Relaxed point defects in NbO2 (P42/mnm)

Each is one defect in a periodic cell, named by the atoms that it adds and removes. Nearby atoms may have rearranged, and its site needn't be the most stable one. Unless it was free, the lattice is the bulk crystal's, which may come from another functional.

One interstitial He atom (HeNb4O8), relaxed in r2SCAN with the lattice free:
13
Lattice="0.0162 -4.8894 -2.9526 0.0157 -4.8716 2.9222 -4.9622 0.0246 2.938" pbc="T T T"
O -1.246 -3.98 -1.639
Nb -0.049 -4.859 -0.187
O -1.679 -6.208 -0.057
O -3.352 -3.742 -0.028
Nb -0.033 -0.023 0.01
He -0.04 -7.408 0.147
Nb -2.533 -2.424 1.294
O -4.093 -6.105 1.447
O -0.982 -3.831 1.43
Nb -2.534 -7.324 1.461
O -1.317 -6.405 2.763
O -3.625 -3.417 2.778
O -3.922 -5.854 4.236
